Relaxed structures: P-421c Pd4Se(100) on I4/mmm OsAl2(110)

3 cells of Pd4Se(100) on 5 of OsAl2(110), with [01-1] along [3-3-1]; the film is strained by +2.3% and +0.7% in the plane and −1.5% along its normal. The learned potential PET-MAD placed the film on the substrate, for up to three pairs of terminations. DFT then relaxed up to 6 Å on each side of the interface, with the rest of the substrate held and the rest of the film rigid, and the same atoms of each slab alone.

The interface (100 Al, 50 Os, 60 Pd and 15 Se atoms), relaxed in r2SCAN+rVV10:
225
Lattice="-6.6803 -4.1424 0 8.907 -8.2849 0 0 0 48" pbc="T T F"
Al 2.225 -11.092 6.992
Al -0.001 -9.619 6.984
Al 4.452 -9.619 6.984
Al -0.002 -6.949 6.992
Al 4.452 -6.949 6.992
Al -2.228 -5.477 6.984
Al 2.226 -5.477 6.984
Al -2.229 -2.807 6.992
Al 2.225 -2.807 6.992
Al -0.001 -1.334 6.984
Os 2.226 -8.29 7.176
Os 6.68 -8.29 7.176
Os -4.454 -4.147 7.176
Os 0 -4.147 7.176
Os 4.453 -4.147 7.176
Al 2.225 -9.609 9.297
Al 6.679 -9.609 9.297
Al -2.229 -6.96 9.296
Al 2.225 -6.96 9.296
Al 6.678 -6.96 9.296
Al -4.455 -5.467 9.297
Al -0.001 -5.467 9.297
Al 4.452 -5.467 9.297
Al -4.455 -2.817 9.296
Al -0.002 -2.817 9.296
Os 0.001 -8.284 9.376
Os 4.454 -8.284 9.376
Os -6.679 -4.142 9.376
Os -2.226 -4.142 9.376
Os 2.228 -4.142 9.376
Al 2.227 -11.09 11.564
Al 0 -9.622 11.564
Al 4.454 -9.622 11.564
Os 2.227 -8.285 11.564
Os 6.68 -8.285 11.564
Al 0 -6.948 11.564
Al 4.454 -6.948 11.564
Al -2.227 -5.48 11.564
Al 2.227 -5.48 11.564
Os -4.454 -4.142 11.564
Os 0 -4.142 11.564
Os 4.454 -4.142 11.564
Al -2.227 -2.805 11.564
Al 2.227 -2.805 11.564
Al 0 -1.337 11.564
Al 2.227 -9.622 13.79
Al 6.68 -9.622 13.79
Os 0 -8.285 13.79
Os 4.454 -8.285 13.79
Al -2.227 -6.948 13.79
Al 2.227 -6.948 13.79
Al 6.68 -6.948 13.79
Al -4.454 -5.48 13.79
Al 0 -5.48 13.79
Al 4.454 -5.479 13.79
Os -2.227 -4.142 13.79
Os 2.227 -4.142 13.79
Al -4.454 -2.805 13.79
Al 0 -2.805 13.79
Os 0 0 13.79
Al 2.227 -11.09 16.017
Al 0 -9.622 16.017
Al 4.454 -9.622 16.017
Os 2.227 -8.285 16.017
Os 6.68 -8.285 16.017
Al 0 -6.948 16.017
Al 4.454 -6.948 16.017
Al -2.227 -5.48 16.017
Al 2.227 -5.48 16.017
Os -4.454 -4.142 16.017
Os 0 -4.142 16.017
Os 4.454 -4.142 16.017
Al -2.227 -2.805 16.017
Al 2.227 -2.805 16.017
Al 0 -1.337 16.017
Al 2.227 -9.622 18.244
Al 6.68 -9.622 18.244
Os 0 -8.285 18.244
Os 4.454 -8.285 18.244
Al -2.227 -6.948 18.244
Al 2.227 -6.948 18.244
Al 6.68 -6.948 18.244
Al -4.454 -5.48 18.244
Al 0 -5.48 18.244
Al 4.454 -5.479 18.244
Os -2.227 -4.142 18.244
Os 2.227 -4.142 18.244
Al -4.454 -2.805 18.244
Al 0 -2.805 18.244
Os 0 0 18.244
Al 2.227 -11.09 20.471
Al 0 -9.622 20.471
Al 4.454 -9.622 20.471
Os 2.227 -8.285 20.471
Os 6.68 -8.285 20.471
Al 0 -6.948 20.471
Al 4.454 -6.948 20.471
Al -2.227 -5.48 20.471
Al 2.227 -5.48 20.471
Os -4.454 -4.142 20.471
Os 0 -4.142 20.471
Os 4.454 -4.142 20.471
Al -2.227 -2.805 20.471
Al 2.227 -2.805 20.471
Al 0 -1.337 20.471
Al 2.227 -9.607 22.695
Al 6.672 -9.62 22.7
Os 0.003 -8.283 22.706
Os 4.453 -8.281 22.709
Al -2.222 -6.955 22.699
Al 2.227 -6.937 22.692
Al 6.681 -6.941 22.703
Al -4.451 -5.485 22.696
Al -0.002 -5.484 22.711
Al 4.462 -5.487 22.701
Os -2.228 -4.142 22.695
Os 2.229 -4.149 22.697
Al -4.459 -2.801 22.714
Al -0.004 -2.811 22.693
Os -0.005 -0.017 22.688
Al 2.232 -11.157 24.861
Os 6.671 -8.276 24.923
Os 2.228 -8.246 24.91
Al -2.233 -5.461 24.916
Al 2.222 -5.474 24.932
Os -4.456 -4.166 24.911
Os 4.47 -4.163 24.925
Os -0.01 -4.135 24.933
Al -2.248 -2.818 24.918
Al 2.235 -2.837 24.912
Al 0.001 -1.379 24.923
Al 0.027 -9.635 24.96
Al 4.438 -9.612 24.975
Al -0.003 -6.935 24.963
Al 4.455 -6.934 24.957
Al 2.292 -9.721 26.96
Al 6.536 -9.573 27.066
Al -2.114 -6.935 27.078
Al -4.44 -5.589 27.116
Os -2.277 -4.133 27.139
Os 2.22 -4.141 27.148
Os 0.028 -0.046 27.073
Os 0.07 -8.298 27.153
Os 4.41 -8.226 27.187
Al 2.215 -6.869 27.178
Al 4.541 -5.445 27.211
Al -0.026 -2.772 27.219
Al 6.746 -6.91 27.328
Al -0.003 -5.388 27.262
Al -4.475 -2.875 27.268
Pd 2.092 -8.661 29.012
Pd -1.359 -1.834 29.077
Pd -3.248 -6.98 29.165
Pd 3.398 -5.967 29.236
Pd -4.301 -4.478 29.258
Pd 1.985 -11.39 29.405
Pd 0.691 -6.401 29.367
Pd 4.663 -10.102 29.524
Pd 5.948 -7.686 29.486
Pd -1.492 -4.7 29.506
Pd 0.924 -3.593 29.536
Pd -0.677 -9.106 29.611
Se 0.388 -1.145 30.66
Se 3.788 -8.138 30.771
Se -1.359 -6.961 30.761
Pd 1.675 -9.612 31.434
Pd 3.308 -4.309 31.396
Pd -1.974 -2.832 31.407
Pd 7.372 -8.28 31.831
Pd -3.179 -5.505 31.788
Pd 2.035 -6.822 31.89
Pd -5.341 -3.447 31.938
Pd 5.069 -6.42 32.004
Pd -0.238 -5.098 32.007
Pd 1.007 -2.563 32.5
Pd 4.837 -9.365 32.561
Pd -0.455 -8.056 32.652
Se 0.442 -10.381 33.316
Se 1.908 -4.791 33.299
Se -3.28 -3.446 33.301
Pd 2.366 -8.813 33.948
Pd -2.869 -7.399 33.919
Pd -1.345 -1.904 33.924
Pd 2.133 -11.705 34.446
Pd 3.617 -6.181 34.446
Pd -1.578 -4.8 34.446
Pd 5.935 -7.907 34.629
Pd 0.739 -6.526 34.629
Pd -4.457 -5.145 34.629
Pd 4.665 -10.526 35.166
Pd -0.53 -9.146 35.166
Pd 0.954 -3.622 35.166
Se 3.782 -8.259 35.83
Se -1.413 -6.879 35.83
Se 0.071 -1.355 35.83
Pd 1.872 -9.784 36.533
Pd 3.357 -4.261 36.533
Pd -1.839 -2.88 36.533
Pd 7.296 -8.309 37.044
Pd 2.1 -6.928 37.044
Pd -3.096 -5.548 37.044
Pd 5.011 -6.549 37.174
Pd -0.185 -5.168 37.174
Pd -5.381 -3.788 37.174
Pd 4.698 -9.447 37.713
Pd -0.498 -8.066 37.713
Pd 0.987 -2.543 37.713
Se 0.468 -10.38 38.456
Se 1.953 -4.857 38.456
Se -3.243 -3.476 38.456
Pd 2.241 -8.846 39.251
Pd -2.955 -7.465 39.251
Pd -1.471 -1.942 39.251
Pd 2.105 -11.82 39.58
Pd 3.59 -6.297 39.58
Pd -1.606 -4.916 39.58
Pd 5.89 -7.927 39.761
Pd 0.694 -6.546 39.761
Pd -4.502 -5.166 39.761
Pd 4.476 -10.491 40.186
Pd -0.72 -9.11 40.186
Pd 0.765 -3.587 40.186
Se 3.832 -8.28 41.004
Se -1.363 -6.899 41.004
Se 0.121 -1.376 41.004

The strained slab of P-421c Pd4Se(100) alone (60 Pd and 15 Se atoms), relaxed in r2SCAN+rVV10:
75
Lattice="-6.6803 -4.1424 0 8.907 -8.2849 0 0 0 25.6" pbc="T T F"
Pd 2.057 -8.903 6.739
Pd 3.542 -3.379 6.743
Pd -1.657 -1.994 6.748
Pd 2.051 -11.685 7.393
Pd 3.537 -6.156 7.393
Pd -1.66 -4.771 7.392
Pd 5.997 -7.867 7.56
Pd 0.803 -6.484 7.558
Pd -4.392 -5.108 7.559
Pd 4.673 -10.641 7.782
Pd -0.526 -9.257 7.784
Pd 0.963 -3.735 7.781
Se 3.777 -8.413 8.304
Se -1.415 -7.027 8.305
Se 0.071 -1.509 8.308
Pd 1.791 -9.767 9.254
Pd 3.278 -4.242 9.258
Pd -1.919 -2.862 9.259
Pd 7.393 -8.375 9.812
Pd 2.198 -6.994 9.81
Pd -2.997 -5.612 9.812
Pd 4.961 -6.53 9.922
Pd -0.234 -5.15 9.921
Pd -5.431 -3.769 9.921
Pd 4.698 -9.403 10.387
Pd -0.498 -8.023 10.389
Pd 0.988 -2.501 10.39
Se 0.387 -10.381 11.109
Se 1.872 -4.859 11.11
Se -3.325 -3.478 11.111
Pd 2.31 -8.886 11.817
Pd -2.887 -7.504 11.819
Pd -1.402 -1.981 11.819
Pd 2.1 -11.756 12.297
Pd 3.584 -6.233 12.297
Pd -1.611 -4.852 12.297
Pd 5.902 -7.959 12.48
Pd 0.706 -6.578 12.48
Pd -4.49 -5.197 12.48
Pd 4.632 -10.578 13.017
Pd -0.563 -9.197 13.017
Pd 0.921 -3.674 13.017
Se 3.749 -8.311 13.681
Se -1.446 -6.93 13.681
Se 0.038 -1.407 13.681
Pd 1.839 -9.836 14.385
Pd 3.324 -4.312 14.385
Pd -1.872 -2.932 14.385
Pd 7.263 -8.361 14.896
Pd 2.067 -6.98 14.896
Pd -3.129 -5.599 14.896
Pd 4.978 -6.601 15.025
Pd -0.218 -5.22 15.025
Pd -5.414 -3.839 15.025
Pd 4.665 -9.498 15.564
Pd -0.531 -8.118 15.564
Pd 0.954 -2.594 15.564
Se 0.435 -10.432 16.307
Se 1.92 -4.909 16.307
Se -3.276 -3.528 16.307
Pd 2.208 -8.898 17.102
Pd -2.988 -7.517 17.102
Pd -1.504 -1.994 17.102
Pd 2.072 -11.872 17.431
Pd 3.557 -6.348 17.431
Pd -1.639 -4.968 17.431
Pd 5.857 -7.979 17.612
Pd 0.661 -6.598 17.612
Pd -4.535 -5.217 17.612
Pd 4.443 -10.542 18.037
Pd -0.752 -9.162 18.037
Pd 0.732 -3.638 18.037
Se 3.799 -8.332 18.856
Se -1.396 -6.951 18.856
Se 0.088 -1.428 18.856

The interface (100 Al, 50 Os, 60 Pd and 15 Se atoms), relaxed in r2SCAN+rVV10:
225
Lattice="-6.6803 -4.1424 0 8.907 -8.2849 0 0 0 48" pbc="T T F"
Al 2.225 -11.092 7.081
Al -0.001 -9.619 7.073
Al 4.452 -9.619 7.073
Al -0.002 -6.949 7.081
Al 4.452 -6.949 7.081
Al -2.228 -5.477 7.073
Al 2.226 -5.477 7.073
Al -2.229 -2.807 7.081
Al 2.225 -2.807 7.081
Al -0.001 -1.334 7.073
Os 2.226 -8.29 7.264
Os 6.68 -8.29 7.264
Os -4.454 -4.147 7.264
Os 0 -4.147 7.264
Os 4.453 -4.147 7.264
Al 2.225 -9.609 9.385
Al 6.679 -9.609 9.385
Al -2.229 -6.96 9.384
Al 2.225 -6.96 9.384
Al 6.678 -6.96 9.384
Al -4.455 -5.467 9.385
Al -0.001 -5.467 9.385
Al 4.452 -5.467 9.385
Al -4.455 -2.817 9.384
Al -0.002 -2.817 9.384
Os 0.001 -8.284 9.464
Os 4.454 -8.284 9.464
Os -6.679 -4.142 9.464
Os -2.226 -4.142 9.464
Os 2.228 -4.142 9.464
Al 2.227 -11.09 11.652
Al 0 -9.622 11.652
Al 4.454 -9.622 11.652
Os 2.227 -8.285 11.652
Os 6.68 -8.285 11.652
Al 0 -6.948 11.652
Al 4.454 -6.948 11.652
Al -2.227 -5.48 11.652
Al 2.227 -5.48 11.652
Os -4.454 -4.142 11.652
Os 0 -4.142 11.652
Os 4.454 -4.142 11.652
Al -2.227 -2.805 11.652
Al 2.227 -2.805 11.652
Al 0 -1.337 11.652
Al 2.227 -9.622 13.879
Al 6.68 -9.622 13.879
Os 0 -8.285 13.879
Os 4.454 -8.285 13.879
Al -2.227 -6.948 13.879
Al 2.227 -6.948 13.879
Al 6.68 -6.948 13.879
Al -4.454 -5.48 13.879
Al 0 -5.48 13.879
Al 4.454 -5.479 13.879
Os -2.227 -4.142 13.879
Os 2.227 -4.142 13.879
Al -4.454 -2.805 13.879
Al 0 -2.805 13.879
Os 0 0 13.879
Al 2.227 -11.09 16.106
Al 0 -9.622 16.106
Al 4.454 -9.622 16.106
Os 2.227 -8.285 16.106
Os 6.68 -8.285 16.106
Al 0 -6.948 16.106
Al 4.454 -6.948 16.106
Al -2.227 -5.48 16.106
Al 2.227 -5.48 16.106
Os -4.454 -4.142 16.106
Os 0 -4.142 16.106
Os 4.454 -4.142 16.106
Al -2.227 -2.805 16.106
Al 2.227 -2.805 16.106
Al 0 -1.337 16.106
Al 2.227 -9.622 18.332
Al 6.68 -9.622 18.332
Os 0 -8.285 18.332
Os 4.454 -8.285 18.332
Al -2.227 -6.948 18.332
Al 2.227 -6.948 18.332
Al 6.68 -6.948 18.332
Al -4.454 -5.48 18.332
Al 0 -5.48 18.332
Al 4.454 -5.479 18.332
Os -2.227 -4.142 18.332
Os 2.227 -4.142 18.332
Al -4.454 -2.805 18.332
Al 0 -2.805 18.332
Os 0 0 18.332
Al 2.227 -11.09 20.559
Al 0 -9.622 20.559
Al 4.454 -9.622 20.559
Os 2.227 -8.285 20.559
Os 6.68 -8.285 20.559
Al 0 -6.948 20.559
Al 4.454 -6.948 20.559
Al -2.227 -5.48 20.559
Al 2.227 -5.48 20.559
Os -4.454 -4.142 20.559
Os 0 -4.142 20.559
Os 4.454 -4.142 20.559
Al -2.227 -2.805 20.559
Al 2.227 -2.805 20.559
Al 0 -1.337 20.559
Al 2.226 -9.626 22.788
Al 6.684 -9.616 22.776
Os 0 -8.291 22.786
Os 4.452 -8.295 22.785
Al 2.228 -6.954 22.786
Al -2.221 -6.949 22.784
Al 6.678 -6.947 22.794
Al -4.447 -5.47 22.791
Al 0.01 -5.477 22.786
Al 4.453 -5.482 22.789
Os -6.673 -4.143 22.792
Os -2.219 -4.139 22.784
Os 2.23 -4.14 22.79
Al -4.452 -2.796 22.788
Al 0.01 -2.797 22.79
Al 2.212 -11.106 25.017
Al -0.01 -9.624 25.04
Al 4.451 -9.65 25.041
Os 2.218 -8.296 25.006
Os 6.679 -8.303 25.001
Al -0.002 -6.968 25.001
Al 4.455 -6.983 25.005
Al -2.208 -5.453 25
Al 2.245 -5.508 25.02
Os -4.437 -4.116 25.025
Os 0.027 -4.131 25.017
Os 4.452 -4.141 25.003
Al -2.209 -2.804 24.978
Al 2.249 -2.802 25.009
Al 0.013 -1.328 25.037
Al 2.12 -9.629 27.207
Os 4.472 -8.316 27.202
Os 8.878 -8.281 27.222
Os -0.018 -8.23 27.22
Al -2.216 -6.866 27.206
Al 0.093 -5.517 27.186
Al 4.528 -5.53 27.228
Al -4.422 -5.4 27.212
Os 2.316 -4.206 27.215
Os -2.203 -4.103 27.242
Al -2.196 -1.423 27.182
Al 2.292 -7.004 27.321
Al 6.662 -6.957 27.298
Al 0.119 -2.825 27.274
Al 4.404 -11.008 27.415
Pd 6.285 -8.474 29.224
Pd 4.325 -4.059 29.235
Pd 1.71 -2.382 29.28
Pd 3.156 -9.464 29.381
Pd -1.022 -5.788 29.355
Pd -1.074 -2.501 29.372
Se 2.161 -5.168 29.502
Pd 1.254 -7.515 29.594
Pd 4.157 -6.846 29.601
Se -3.002 -4.239 29.595
Pd -5.503 -3.864 29.643
Se 1.214 -11.284 30.41
Pd -0.31 -9.422 30.632
Pd 5.304 -10.501 30.871
Pd 0.641 -4.215 30.971
Se -1.226 -7.215 31.439
Se 0.411 -1.694 31.438
Se 4.171 -8.385 31.571
Pd 3.486 -4.525 31.963
Pd 2.274 -9.931 32.105
Pd -1.474 -3.153 32.228
Pd 7.573 -8.453 32.561
Pd 2.343 -7.119 32.593
Pd -2.847 -5.783 32.644
Pd 5.234 -6.646 32.837
Pd -5.133 -3.988 32.753
Pd -0.043 -5.636 33.014
Pd -0.111 -8.392 33.319
Pd 5.045 -9.663 33.444
Pd 1.347 -2.822 33.356
Se 0.733 -10.583 34.107
Se 2.191 -5.072 34.052
Se -3.032 -3.704 34.058
Pd 2.617 -9.052 34.707
Pd -2.579 -7.671 34.707
Pd -1.094 -2.148 34.707
Pd 2.404 -11.95 35.248
Pd 3.888 -6.426 35.248
Pd -1.308 -5.045 35.248
Pd 6.206 -8.152 35.43
Pd 1.01 -6.771 35.43
Pd -4.186 -5.39 35.43
Pd -0.26 -9.391 35.968
Pd 1.225 -3.867 35.968
Pd -3.971 -2.486 35.968
Se 4.032 -8.495 36.61
Se -1.164 -7.115 36.61
Se 0.32 -1.591 36.61
Pd 2.1 -10.06 37.357
Pd 3.585 -4.537 37.357
Pd -1.611 -3.156 37.357
Pd 7.578 -8.566 37.837
Pd 2.383 -7.185 37.837
Pd -2.813 -5.804 37.837
Pd 5.352 -6.814 37.948
Pd 0.156 -5.433 37.948
Pd -5.039 -4.052 37.948
Pd 4.918 -9.701 38.481
Pd -0.277 -8.32 38.481
Pd 1.207 -2.796 38.481
Se 0.79 -10.609 39.426
Se 2.274 -5.086 39.426
Se -2.922 -3.705 39.426
Pd 2.612 -9.071 39.996
Pd -2.584 -7.69 39.996
Pd -1.099 -2.167 39.996
Pd 2.438 -12.189 40.235
Pd 3.923 -6.665 40.235
Pd -1.273 -5.285 40.235
Pd 6.116 -8.252 40.405
Pd 0.92 -6.871 40.405
Pd -4.275 -5.49 40.405
Pd 4.727 -10.63 40.941
Pd -0.469 -9.249 40.941
Pd 1.016 -3.726 40.941

The strained slab of P-421c Pd4Se(100) alone (60 Pd and 15 Se atoms), relaxed in r2SCAN+rVV10:
75
Lattice="-6.6803 -4.1424 0 8.907 -8.2849 0 0 0 25.6" pbc="T T F"
Se 0.752 -10.572 6.818
Se 2.237 -5.049 6.817
Se -2.96 -3.668 6.817
Pd 2.429 -8.962 7.581
Pd -2.767 -7.581 7.581
Pd -1.283 -2.058 7.581
Pd 2.413 -11.856 8.05
Pd 3.898 -6.332 8.05
Pd -1.298 -4.951 8.05
Pd 6.292 -8.023 8.271
Pd 1.097 -6.643 8.271
Pd -4.099 -5.262 8.271
Pd 4.947 -10.701 8.635
Pd -0.248 -9.32 8.635
Pd 1.236 -3.797 8.635
Se 4.101 -8.465 9.296
Se -1.095 -7.085 9.296
Se 0.39 -1.562 9.296
Pd 2.147 -9.997 10.079
Pd 3.632 -4.473 10.079
Pd -1.564 -3.092 10.079
Pd 7.598 -8.537 10.623
Pd 2.403 -7.156 10.623
Pd -2.793 -5.775 10.622
Pd 5.267 -6.742 10.731
Pd 0.071 -5.361 10.731
Pd -5.125 -3.981 10.731
Pd 5.032 -9.654 11.256
Pd -0.164 -8.273 11.256
Pd 1.321 -2.75 11.256
Se 0.728 -10.567 11.961
Se 2.213 -5.043 11.961
Se -2.983 -3.663 11.961
Pd 2.641 -9.055 12.598
Pd -2.554 -7.674 12.598
Pd -1.07 -2.151 12.598
Pd 2.428 -11.952 13.139
Pd 3.913 -6.429 13.139
Pd -1.283 -5.048 13.139
Pd 6.23 -8.155 13.321
Pd 1.034 -6.774 13.321
Pd -4.161 -5.393 13.321
Pd -0.235 -9.393 13.859
Pd 1.249 -3.87 13.859
Pd -3.947 -2.489 13.859
Se 4.056 -8.498 14.501
Se -1.14 -7.118 14.501
Se 0.344 -1.594 14.501
Pd 2.124 -10.063 15.248
Pd 3.609 -4.54 15.248
Pd -1.587 -3.159 15.248
Pd 7.603 -8.569 15.729
Pd 2.407 -7.188 15.729
Pd -2.789 -5.807 15.729
Pd 5.376 -6.817 15.84
Pd 0.181 -5.436 15.84
Pd -5.015 -4.055 15.84
Pd 4.943 -9.703 16.372
Pd -0.253 -8.323 16.372
Pd 1.231 -2.799 16.372
Se 0.814 -10.612 17.317
Se 2.299 -5.089 17.317
Se -2.897 -3.708 17.317
Pd 2.636 -9.074 17.887
Pd -2.56 -7.693 17.887
Pd -1.075 -2.17 17.887
Pd 2.463 -12.192 18.126
Pd 3.947 -6.668 18.126
Pd -1.249 -5.288 18.126
Pd 6.14 -8.255 18.296
Pd 0.945 -6.874 18.296
Pd -4.251 -5.493 18.296
Pd 4.751 -10.633 18.833
Pd -0.445 -9.252 18.833
Pd 1.04 -3.729 18.833
